Relaxed structures from a DFT study of S substituting for Si at the coincidence interface of C54 TiSi2(001) with Ti-terminated TiN(111)

They can include metastable forms and reference structures, such as a clean host or a free molecule. Learned potentials proposed many of the starting structures, and made any amorphous part.

A periodic cell (N57SSi83Ti118), relaxed in r2SCAN with the first 59 atoms held:
259
Lattice="11.873 4.1324 0 2.3153 12.3972 0 -0.4881 -0.3071 22.7451" pbc="T T T"
N 1.489 0.721 18.71
N 5.993 2.881 18.668
N 3.136 3.07 18.7
N 7.623 5.269 18.695
N 4.684 5.479 18.718
N 9.222 7.666 18.739
N 3.45 8.088 18.72
N 10.833 10.036 18.676
N 7.937 10.29 18.726
N 2.166 10.709 18.737
N 12.441 12.46 18.709
N 9.554 12.662 18.678
N 6.671 12.865 18.701
N 11.152 15.067 18.676
N 10.489 5.062 18.759
N 1.853 5.725 18.753
N 12.097 7.457 18.769
N 6.315 7.886 18.763
N 5.061 10.464 18.775
Ti 6.109 4.567 19.762
Ti 10.93 11.698 19.77
Ti 0.026 -0.016 19.913
Ti 4.564 2.109 19.883
Ti 1.655 2.391 19.912
Ti 8.968 4.285 19.94
Ti 7.717 6.919 19.888
Ti 4.81 7.104 19.927
Ti 12.232 9.164 19.925
Ti 9.324 9.356 19.869
Ti 3.497 9.743 19.923
Ti 8.077 11.992 19.931
Ti 5.141 12.143 19.874
Ti 12.467 14.15 19.894
Ti 9.672 14.332 19.906
Ti 3.227 4.673 19.955
Ti 10.572 6.721 20.025
Ti 1.941 7.447 19.95
Ti 6.492 9.552 20.028
Si 1.203 1.204 22.134
Si 3.486 2.709 22.093
Si 8.522 5.519 22.101
Si 6.182 6.657 22.086
Si 1.659 9.376 22.079
Si 10.833 9.557 22.088
Si 8.543 10.79 22.101
Si 3.856 11.013 22.117
Si 8.488 13.602 22.071
Si 10.798 15.091 22.109
Si 3.765 5.577 22.229
Si 1.316 6.602 22.236
Ti 6.071 3.892 22.257
Ti 1.279 3.96 22.319
Ti 10.782 3.991 22.339
Ti 3.899 8.213 22.34
Ti 8.494 8.15 22.325
Ti 6.212 12.269 22.303
Ti 10.915 12.4 22.256
Si 10.831 6.714 22.496
Si 6.184 9.599 22.482
Ti 5.448 2.244 1.517
Ti 12.58 14.641 1.532
Si 7.886 3.647 1.576
Si 3.103 3.661 1.622
Si 5.395 4.993 1.597
Ti 7.833 6.374 1.615
Si 3.06 9.107 1.639
Ti 10.211 10.507 1.602
Si 3.091 11.891 1.621
Si 7.875 11.856 1.636
Si 12.631 11.902 1.597
Si 10.141 13.242 1.585
Si 5.375 13.263 1.606
Ti 0.733 2.223 1.722
Si 10.164 5.021 1.702
Ti 3.078 6.381 1.681
Si 5.516 7.765 1.682
Si 10.197 7.77 1.726
Si 7.83 9.112 1.715
Si 12.532 9.115 1.701
Ti 5.418 10.536 1.705
Si 5.586 3.614 3.704
Si 10.32 11.914 3.741
Si 7.828 13.254 3.713
Si 12.587 13.262 3.746
Ti 10.247 14.635 3.732
Si 0.743 0.818 3.831
Ti 3.153 2.247 3.758
Si 0.809 3.64 3.811
Si 10.34 3.616 3.77
Si 3.11 4.985 3.788
Si 7.872 4.957 3.772
Ti 5.531 6.344 3.765
Ti 10.282 6.363 3.841
Si 7.934 7.737 3.806
Si 3.161 7.774 3.774
Si 5.489 9.111 3.798
Si 10.25 9.135 3.796
Ti 3.129 10.506 3.79
Ti 7.895 10.514 3.795
Ti 12.648 10.528 3.789
Si 5.532 11.931 3.8
Si 4.423 1.556 5.847
Si 4.322 7.082 5.848
Si 1.945 2.878 5.926
Si 6.718 2.889 5.87
Ti 4.372 4.271 5.853
Ti 9.12 4.291 5.93
Si 2.008 5.696 5.932
Si 6.77 5.681 5.901
Ti 1.96 8.438 5.907
Ti 6.719 8.417 5.915
Ti 11.467 8.426 5.921
Si 4.366 9.815 5.92
Si 9.12 9.801 5.902
Si 6.67 11.155 5.894
Si 11.425 11.171 5.913
Ti 9.074 12.561 5.852
Si 11.498 13.955 5.89
Si 11.542 5.678 5.977
Si 9.062 7.033 5.961
Ti 4.321 12.558 5.953
Si 13.782 15.305 5.958
Si 4.381 5.723 7.849
Si 4.334 2.843 7.976
Ti 6.829 4.258 8.049
Si 6.765 7.054 8.043
Ti 4.42 8.388 8.046
Si 6.818 9.823 8.027
Si 9.156 11.174 7.966
Ti 6.72 12.575 7.96
Si 9.189 13.926 7.989
Si 2.091 1.54 8.134
Ti 2.084 4.271 8.062
Si 9.209 5.688 8.096
Si 1.979 7.037 8.092
Si 11.471 7.071 8.072
Ti 9.161 8.452 8.092
Si 2.105 9.777 8.074
Si 11.579 9.816 8.05
Si 4.35 11.133 8.077
Ti 11.527 12.556 8.07
Si 11.501 15.262 8.064
Ti 11.571 4.28 8.18
Si 8.008 11.942 9.921
Ti 5.695 2.336 10.074
S 5.661 4.853 10.07
Si 0.976 4.969 10.144
Ti 7.844 6.122 10.14
Ti 3.447 6.187 10.103
Ti 10.307 10.497 10.134
Ti 5.657 10.552 10.127
Ti 0.711 2.219 10.174
Ti 12.842 14.747 10.155
Si 8.129 3.419 10.265
Si 5.701 7.939 10.338
Si 10.307 7.886 10.338
Si 3.223 8.836 10.258
Si 12.565 12.048 10.345
Si 5.83 13.229 10.316
Si 10.294 13.156 10.323
Si 3.083 3.408 10.407
Si 10.272 5.055 10.372
Si 7.95 9.02 10.376
Si 3.457 11.817 10.355
Ti 6.1 4.556 12.412
Ti 8.053 11.956 12.405
Ti -0.093 0.023 12.533
Ti 4.411 2.159 12.5
Ti 8.965 4.354 12.505
Ti 10.557 6.665 12.517
Ti 1.971 7.414 12.476
Ti 12.091 9.092 12.481
Ti 6.433 9.544 12.548
Ti 3.538 9.891 12.493
Ti 5.118 12.157 12.527
Ti 9.66 14.384 12.477
Ti 1.596 2.39 12.629
Ti 3.16 4.788 12.597
Ti 7.678 7.011 12.61
Ti 4.78 7.192 12.576
Ti 9.325 9.324 12.577
Ti 10.938 11.743 12.556
Ti 12.521 14.097 12.643
N 2.965 1.424 13.733
N 7.449 3.633 13.693
N 4.58 3.845 13.671
N 1.667 4.069 13.712
N 9.06 6.014 13.734
N 6.178 6.225 13.689
N 3.3 6.458 13.744
N 10.68 8.361 13.743
N 4.911 8.853 13.71
N 2.072 9.057 13.705
N 12.324 10.782 13.683
N 9.419 11.014 13.699
N 6.549 11.228 13.69
N 11.01 13.406 13.729
N 8.15 13.621 13.666
N 12.639 15.793 13.74
N 0.082 1.658 13.757
N 7.811 8.639 13.773
N 3.636 11.476 13.75
Ti 5.944 2.896 14.886
Ti 7.56 5.289 14.921
Ti 4.704 5.501 14.926
Ti 1.808 5.715 14.942
Ti 10.818 10.068 14.927
Ti 7.924 10.29 14.939
Ti 5.044 10.495 14.939
Ti 12.425 12.453 14.941
Ti 9.537 12.678 14.908
Ti 6.657 12.888 14.911
Ti 11.143 15.069 14.946
Ti 1.47 0.708 14.962
Ti 3.08 3.106 14.957
Ti 10.449 5.061 14.957
Ti 12.078 7.462 14.961
Ti 9.195 7.68 14.969
Ti 6.306 7.898 14.971
Ti 3.417 8.124 14.953
Ti 2.166 10.721 14.957
N -0.029 -0.007 16.237
N 4.475 2.153 16.196
N 1.59 2.382 16.238
N 8.966 4.344 16.213
N 6.08 4.553 16.192
N 3.199 4.775 16.216
N 10.586 6.722 16.239
N 7.703 6.945 16.23
N 4.812 7.167 16.224
N 1.94 7.386 16.22
N 12.197 9.12 16.226
N 9.315 9.332 16.224
N 6.432 9.554 16.235
N 3.558 9.777 16.233
N 10.926 11.727 16.201
N 8.042 11.947 16.204
N 5.175 12.161 16.221
N 12.544 14.129 16.217
N 9.653 14.337 16.189
Ti 2.979 1.432 17.491
Ti 0.106 1.659 17.531
Ti 7.481 3.611 17.456
Ti 4.587 3.829 17.464
Ti 1.717 4.048 17.524
Ti 9.093 5.997 17.515
Ti 6.199 6.22 17.482
Ti 3.334 6.427 17.508
Ti 10.716 8.387 17.513
Ti 7.81 8.604 17.526
Ti 4.947 8.832 17.536
Ti 2.05 9.048 17.498
Ti 12.329 10.783 17.478
Ti 9.434 10.989 17.465
Ti 6.556 11.209 17.512
Ti 3.675 11.438 17.499
Ti 11.053 13.398 17.469
Ti 8.18 13.609 17.467
Ti 12.676 15.791 17.517

A periodic cell (N57SSi83Ti118), relaxed in r2SCAN with the first 59 atoms held:
259
Lattice="11.873 4.1324 0 2.3153 12.3972 0 -0.4881 -0.3071 22.7451" pbc="T T T"
N 1.489 0.721 18.71
N 5.993 2.881 18.668
N 3.136 3.07 18.7
N 7.623 5.269 18.695
N 4.684 5.479 18.718
N 9.222 7.666 18.739
N 3.45 8.088 18.72
N 10.833 10.036 18.676
N 7.937 10.29 18.726
N 2.166 10.709 18.737
N 12.441 12.46 18.709
N 9.554 12.662 18.678
N 6.671 12.865 18.701
N 11.152 15.067 18.676
N 10.489 5.062 18.759
N 1.853 5.725 18.753
N 12.097 7.457 18.769
N 6.315 7.886 18.763
N 5.061 10.464 18.775
Ti 6.109 4.567 19.762
Ti 10.93 11.698 19.77
Ti 0.026 -0.016 19.913
Ti 4.564 2.109 19.883
Ti 1.655 2.391 19.912
Ti 8.968 4.285 19.94
Ti 7.717 6.919 19.888
Ti 4.81 7.104 19.927
Ti 12.232 9.164 19.925
Ti 9.324 9.356 19.869
Ti 3.497 9.743 19.923
Ti 8.077 11.992 19.931
Ti 5.141 12.143 19.874
Ti 12.467 14.15 19.894
Ti 9.672 14.332 19.906
Ti 3.227 4.673 19.955
Ti 10.572 6.721 20.025
Ti 1.941 7.447 19.95
Ti 6.492 9.552 20.028
Si 1.203 1.204 22.134
Si 3.486 2.709 22.093
Si 8.522 5.519 22.101
Si 6.182 6.657 22.086
Si 1.659 9.376 22.079
Si 10.833 9.557 22.088
Si 8.543 10.79 22.101
Si 3.856 11.013 22.117
Si 8.488 13.602 22.071
Si 10.798 15.091 22.109
Si 3.765 5.577 22.229
Si 1.316 6.602 22.236
Ti 6.071 3.892 22.257
Ti 1.279 3.96 22.319
Ti 10.782 3.991 22.339
Ti 3.899 8.213 22.34
Ti 8.494 8.15 22.325
Ti 6.212 12.269 22.303
Ti 10.915 12.4 22.256
Si 10.831 6.714 22.496
Si 6.184 9.599 22.482
Ti 5.413 2.25 1.525
Ti 12.549 14.643 1.529
Si 3.069 3.661 1.63
Si 7.852 3.65 1.586
Si 5.356 4.995 1.604
Ti 7.794 6.376 1.614
Si 3.027 9.095 1.639
Ti 10.173 10.508 1.601
Si 3.057 11.886 1.625
Si 12.599 11.901 1.595
Si 5.342 13.261 1.595
Si 10.104 13.25 1.575
Ti 0.7 2.217 1.718
Si 10.121 5.02 1.685
Ti 3.039 6.376 1.684
Si 5.471 7.759 1.709
Si 10.165 7.766 1.723
Si 7.796 9.108 1.712
Si 12.491 9.113 1.68
Ti 5.384 10.53 1.703
Si 7.837 11.862 1.65
Si 5.464 3.624 3.74
Si 10.194 11.924 3.734
Si 7.707 13.267 3.73
Si 12.485 13.263 3.721
Ti 10.124 14.647 3.736
Si 0.639 0.818 3.82
Ti 3.047 2.245 3.757
Si 0.701 3.639 3.795
Si 10.231 3.618 3.761
Si 3.01 4.982 3.793
Si 7.74 4.966 3.767
Ti 5.413 6.348 3.802
Ti 10.166 6.363 3.831
Si 7.815 7.744 3.807
Si 3.063 7.765 3.799
Si 5.377 9.113 3.807
Si 10.13 9.141 3.788
Ti 3.019 10.508 3.785
Ti 7.781 10.515 3.798
Ti 12.531 10.533 3.77
Si 5.429 11.933 3.798
Si 4.299 1.598 5.878
Si 1.823 2.889 5.898
Si 6.59 2.938 5.913
Ti 4.233 4.305 5.918
Ti 8.996 4.321 5.893
Si 1.866 5.705 5.891
Si 8.918 7.032 5.946
Si 4.179 7.055 5.913
Ti 6.583 8.411 5.925
Ti 11.337 8.432 5.893
Ti 1.825 8.473 5.904
Si 4.236 9.834 5.918
Si 8.986 9.805 5.905
Si 6.542 11.166 5.899
Si 11.296 11.205 5.881
Ti 4.202 12.57 5.94
Ti 8.95 12.582 5.86
Si 11.36 13.944 5.853
Si 6.652 5.675 5.952
Si 11.415 5.688 5.956
Si 13.654 15.321 5.955
Si 11.346 15.253 7.9
Ti 1.878 4.287 7.996
Si 1.755 7.063 7.992
Si 11.291 7.086 8.046
Ti 4.19 8.443 8.036
Si 6.623 9.82 8.023
Si 11.322 9.842 7.973
Si 8.945 11.171 7.974
Ti 6.543 12.59 7.977
Si 8.978 13.931 7.98
Si 1.915 1.561 8.09
Si 4.211 2.927 8.091
Si 4.219 5.722 8.062
Si 9.045 5.714 8.078
Si 6.53 7.032 8.097
Ti 8.949 8.432 8.088
Si 4.156 11.159 8.074
Ti 11.308 12.579 8.072
Ti 6.61 4.288 8.194
Ti 11.388 4.309 8.156
Si 1.866 9.834 8.15
Si 12.436 9.045 9.945
Si 7.771 11.895 9.951
Ti 0.588 2.265 10.133
Ti 5.602 2.254 10.111
Ti 2.834 6.297 10.098
Ti 5.461 10.539 10.13
Ti 10.145 10.452 10.114
Ti 7.717 6.139 10.166
Si 5.474 7.899 10.207
Ti 12.266 14.82 10.152
Si 2.925 3.517 10.333
Si 10.078 7.832 10.336
Si 3.015 8.912 10.274
Si 5.559 13.321 10.306
S 7.685 3.624 10.447
Si 10.294 5.083 10.376
Si 5.055 5.201 10.393
Si 7.815 9.04 10.364
Si 3.249 11.822 10.359
Si 12.452 12.022 10.366
Si 10.031 12.967 10.38
Ti 12.181 9.113 12.408
Ti 8.11 11.946 12.418
Ti 4.456 2.151 12.524
Ti 8.986 4.324 12.49
Ti 6.181 4.521 12.541
Ti 3.289 4.791 12.524
Ti 10.594 6.669 12.512
Ti 4.838 7.094 12.5
Ti 1.984 7.422 12.523
Ti 6.437 9.509 12.521
Ti 3.575 9.854 12.515
Ti 5.145 12.142 12.533
Ti 9.705 14.373 12.482
Ti -0.084 0.027 12.575
Ti 1.657 2.388 12.568
Ti 7.736 6.974 12.635
Ti 9.34 9.302 12.577
Ti 10.948 11.733 12.559
Ti 12.573 14.093 12.638
N 2.992 1.414 13.731
N 0.124 1.666 13.74
N 7.511 3.599 13.743
N 4.624 3.822 13.702
N 1.732 4.064 13.67
N 9.107 5.998 13.745
N 6.225 6.212 13.72
N 3.341 6.444 13.727
N 10.732 8.372 13.709
N 4.945 8.81 13.695
N 2.112 9.05 13.723
N 12.351 10.775 13.681
N 9.445 10.993 13.705
N 6.574 11.21 13.672
N 3.663 11.465 13.746
N 11.056 13.395 13.732
N 8.184 13.604 13.678
N 7.83 8.625 13.763
N 12.668 15.782 13.755
Ti 5.984 2.876 14.914
Ti 3.112 3.096 14.943
Ti 7.604 5.273 14.949
Ti 4.734 5.489 14.939
Ti 1.841 5.7 14.914
Ti 12.105 7.457 14.931
Ti 3.455 8.108 14.944
Ti 10.849 10.057 14.916
Ti 7.941 10.277 14.934
Ti 5.07 10.488 14.935
Ti 12.466 12.447 14.948
Ti 9.563 12.665 14.917
Ti 6.679 12.871 14.911
Ti 1.494 0.708 14.957
Ti 10.478 5.06 14.964
Ti 9.225 7.68 14.972
Ti 6.33 7.884 14.965
Ti 2.201 10.704 14.968
Ti 11.177 15.059 14.954
N -0.009 -0.01 16.238
N 4.488 2.145 16.198
N 1.607 2.381 16.225
N 8.992 4.338 16.225
N 6.1 4.546 16.204
N 3.217 4.768 16.209
N 10.611 6.723 16.232
N 7.724 6.943 16.232
N 4.833 7.157 16.225
N 1.961 7.373 16.217
N 12.22 9.117 16.211
N 9.333 9.329 16.219
N 6.447 9.545 16.231
N 3.577 9.765 16.234
N 10.944 11.72 16.199
N 8.057 11.94 16.203
N 5.189 12.152 16.218
N 12.567 14.12 16.225
N 9.675 14.326 16.2
Ti 2.986 1.428 17.488
Ti 0.115 1.661 17.529
Ti 7.491 3.608 17.462
Ti 4.593 3.825 17.469
Ti 1.725 4.047 17.513
Ti 9.104 5.998 17.518
Ti 6.209 6.22 17.486
Ti 3.34 6.425 17.504
Ti 10.727 8.386 17.507
Ti 7.818 8.602 17.526
Ti 4.952 8.83 17.533
Ti 2.058 9.043 17.502
Ti 12.335 10.779 17.475
Ti 9.44 10.982 17.463
Ti 6.563 11.206 17.511
Ti 3.684 11.436 17.5
Ti 11.062 13.393 17.471
Ti 8.186 13.604 17.47
Ti 12.685 15.789 17.517

A periodic cell (N57SSi83Ti118), relaxed in r2SCAN with the first 59 atoms held:
259
Lattice="11.873 4.1324 0 2.3153 12.3972 0 -0.4881 -0.3071 22.7451" pbc="T T T"
N 1.489 0.721 18.71
N 5.993 2.881 18.668
N 3.136 3.07 18.7
N 7.623 5.269 18.695
N 4.684 5.479 18.718
N 9.222 7.666 18.739
N 3.45 8.088 18.72
N 10.833 10.036 18.676
N 7.937 10.29 18.726
N 2.166 10.709 18.737
N 12.441 12.46 18.709
N 9.554 12.662 18.678
N 6.671 12.865 18.701
N 11.152 15.067 18.676
N 10.489 5.062 18.759
N 1.853 5.725 18.753
N 12.097 7.457 18.769
N 6.315 7.886 18.763
N 5.061 10.464 18.775
Ti 6.109 4.567 19.762
Ti 10.93 11.698 19.77
Ti 0.026 -0.016 19.913
Ti 4.564 2.109 19.883
Ti 1.655 2.391 19.912
Ti 8.968 4.285 19.94
Ti 7.717 6.919 19.888
Ti 4.81 7.104 19.927
Ti 12.232 9.164 19.925
Ti 9.324 9.356 19.869
Ti 3.497 9.743 19.923
Ti 8.077 11.992 19.931
Ti 5.141 12.143 19.874
Ti 12.467 14.15 19.894
Ti 9.672 14.332 19.906
Ti 3.227 4.673 19.955
Ti 10.572 6.721 20.025
Ti 1.941 7.447 19.95
Ti 6.492 9.552 20.028
Si 1.203 1.204 22.134
Si 3.486 2.709 22.093
Si 8.522 5.519 22.101
Si 6.182 6.657 22.086
Si 1.659 9.376 22.079
Si 10.833 9.557 22.088
Si 8.543 10.79 22.101
Si 3.856 11.013 22.117
Si 8.488 13.602 22.071
Si 10.798 15.091 22.109
Si 3.765 5.577 22.229
Si 1.316 6.602 22.236
Ti 6.071 3.892 22.257
Ti 1.279 3.96 22.319
Ti 10.782 3.991 22.339
Ti 3.899 8.213 22.34
Ti 8.494 8.15 22.325
Ti 6.212 12.269 22.303
Ti 10.915 12.4 22.256
Si 10.831 6.714 22.496
Si 6.184 9.599 22.482
Ti 5.408 2.249 1.526
Ti 12.543 14.645 1.53
Si 7.844 3.647 1.594
Si 3.066 3.66 1.63
Si 5.352 4.991 1.604
Ti 7.789 6.373 1.617
Si 3.018 9.093 1.63
Ti 10.167 10.51 1.601
Si 3.051 11.888 1.616
Si 12.593 11.906 1.598
Si 5.338 13.263 1.59
Si 10.099 13.252 1.577
Ti 0.695 2.221 1.713
Si 10.114 5.022 1.681
Ti 3.033 6.375 1.681
Si 5.466 7.75 1.701
Si 10.159 7.769 1.722
Si 7.793 9.108 1.713
Si 12.485 9.119 1.674
Ti 5.378 10.53 1.697
Si 7.831 11.861 1.653
Si 5.451 3.623 3.744
Si 10.178 11.927 3.739
Si 7.693 13.265 3.731
Si 12.448 13.274 3.735
Si 0.609 0.822 3.797
Ti 3.028 2.243 3.754
Si 0.676 3.649 3.787
Si 10.199 3.627 3.765
Si 2.995 4.981 3.788
Si 7.731 4.963 3.784
Ti 5.399 6.349 3.798
Ti 10.145 6.368 3.826
Si 7.8 7.743 3.81
Si 3.048 7.765 3.786
Si 5.375 9.106 3.788
Si 10.11 9.143 3.789
Ti 2.995 10.512 3.762
Ti 7.765 10.516 3.803
Ti 12.516 10.534 3.766
Si 5.416 11.926 3.788
Ti 10.105 14.643 3.751
Si 4.281 1.599 5.88
Si 1.798 2.905 5.882
Si 6.559 2.928 5.922
Ti 4.214 4.311 5.917
Ti 8.973 4.304 5.938
Si 1.846 5.707 5.884
Si 6.63 5.679 5.946
Si 11.385 5.695 5.941
Si 8.9 7.036 5.945
Si 4.161 7.055 5.909
Ti 6.565 8.426 5.922
Ti 11.319 8.438 5.896
Ti 1.804 8.462 5.887
Si 4.204 9.8 5.858
Si 8.973 9.815 5.911
Si 6.525 11.178 5.91
Si 11.279 11.204 5.88
Ti 4.173 12.586 5.894
Ti 8.934 12.585 5.864
Si 11.341 13.98 5.908
Si 13.634 15.32 5.923
Si 4.204 11.121 7.895
Si 1.924 1.618 8.017
Ti 1.845 4.29 7.985
Si 1.746 7.058 7.987
Ti 4.171 8.464 8.027
Si 1.837 9.803 8.035
Si 11.301 9.835 7.983
Si 8.915 11.185 7.984
Ti 6.503 12.601 8.002
Si 8.982 13.936 8.007
Si 4.167 2.93 8.089
Ti 11.341 4.315 8.121
Si 4.194 5.73 8.064
Si 8.959 5.711 8.087
Si 6.464 7.05 8.073
Si 11.251 7.075 8.052
Ti 8.904 8.444 8.089
Si 6.594 9.84 8.056
Ti 11.292 12.565 8.077
Si 11.252 15.297 8.108
Ti 6.549 4.312 8.163
Si 12.376 8.93 9.954
Si 7.742 11.887 9.977
Ti 0.556 2.092 10.126
Ti 5.553 2.267 10.113
Ti 2.768 6.22 10.097
Ti 10.142 10.485 10.118
Ti 5.253 10.626 10.108
Ti 7.639 6.247 10.168
Si 5.489 7.957 10.194
S 2.997 11.942 10.222
Ti 12.673 14.865 10.161
Si 2.857 3.494 10.335
Si 7.863 3.547 10.331
Si 10.014 5.148 10.327
Si 10.014 7.83 10.334
Si 3.058 8.767 10.345
Si 7.799 9.106 10.343
Si 5.062 5.141 10.363
Si 12.453 12.096 10.38
Si 10.052 13.089 10.368
Si 5.631 13.357 10.378
Ti 12.201 9.118 12.418
Ti 8.131 11.964 12.432
Ti -0.054 0.016 12.491
Ti 9.005 4.316 12.525
Ti 6.202 4.519 12.531
Ti 3.301 4.783 12.518
Ti 10.602 6.666 12.499
Ti 4.849 7.075 12.465
Ti 1.983 7.405 12.52
Ti 6.425 9.515 12.493
Ti 9.705 14.38 12.507
Ti 4.474 2.163 12.552
Ti 1.667 2.389 12.569
Ti 9.342 9.307 12.569
Ti 3.584 9.795 12.562
Ti 10.95 11.736 12.562
Ti 5.198 12.155 12.579
Ti 7.747 6.968 12.655
Ti 12.569 14.075 12.655
N 3 1.424 13.747
N 0.131 1.654 13.729
N 4.635 3.828 13.713
N 1.738 4.064 13.673
N 9.12 5.996 13.745
N 6.234 6.209 13.722
N 3.346 6.438 13.722
N 10.735 8.371 13.702
N 7.83 8.631 13.75
N 4.952 8.797 13.696
N 2.103 9.037 13.738
N 12.35 10.774 13.689
N 9.448 10.992 13.711
N 6.591 11.211 13.677
N 3.671 11.461 13.697
N 11.053 13.392 13.741
N 8.19 13.609 13.697
N 12.695 15.776 13.749
N 7.519 3.603 13.759
Ti 1.491 0.696 14.947
Ti 5.992 2.879 14.924
Ti 10.487 5.055 14.947
Ti 4.741 5.491 14.933
Ti 1.843 5.695 14.915
Ti 12.107 7.455 14.924
Ti 3.462 8.101 14.948
Ti 10.848 10.052 14.915
Ti 7.941 10.276 14.933
Ti 5.073 10.489 14.935
Ti 9.57 12.666 14.924
Ti 6.686 12.872 14.93
Ti 3.109 3.094 14.95
Ti 7.616 5.274 14.957
Ti 9.228 7.678 14.971
Ti 6.33 7.889 14.96
Ti 2.214 10.713 14.962
Ti 12.465 12.445 14.956
Ti 11.185 15.053 14.963
N -0.003 -0.012 16.235
N 4.491 2.149 16.204
N 1.609 2.38 16.224
N 9 4.338 16.225
N 6.104 4.549 16.206
N 3.221 4.77 16.21
N 10.614 6.721 16.228
N 7.728 6.944 16.232
N 4.837 7.157 16.226
N 1.964 7.371 16.219
N 12.222 9.112 16.21
N 9.336 9.328 16.22
N 6.45 9.544 16.232
N 3.579 9.762 16.235
N 10.946 11.715 16.204
N 8.059 11.937 16.209
N 5.19 12.152 16.221
N 12.573 14.117 16.227
N 9.681 14.327 16.207
Ti 2.986 1.426 17.49
Ti 0.117 1.659 17.522
Ti 7.494 3.608 17.466
Ti 4.594 3.826 17.472
Ti 1.726 4.047 17.515
Ti 9.108 5.997 17.521
Ti 6.21 6.221 17.486
Ti 3.341 6.425 17.505
Ti 10.729 8.385 17.507
Ti 7.82 8.601 17.525
Ti 4.954 8.83 17.531
Ti 2.06 9.043 17.503
Ti 12.336 10.777 17.475
Ti 9.44 10.981 17.463
Ti 6.563 11.203 17.513
Ti 3.687 11.434 17.5
Ti 11.063 13.393 17.476
Ti 8.188 13.604 17.474
Ti 12.689 15.789 17.513
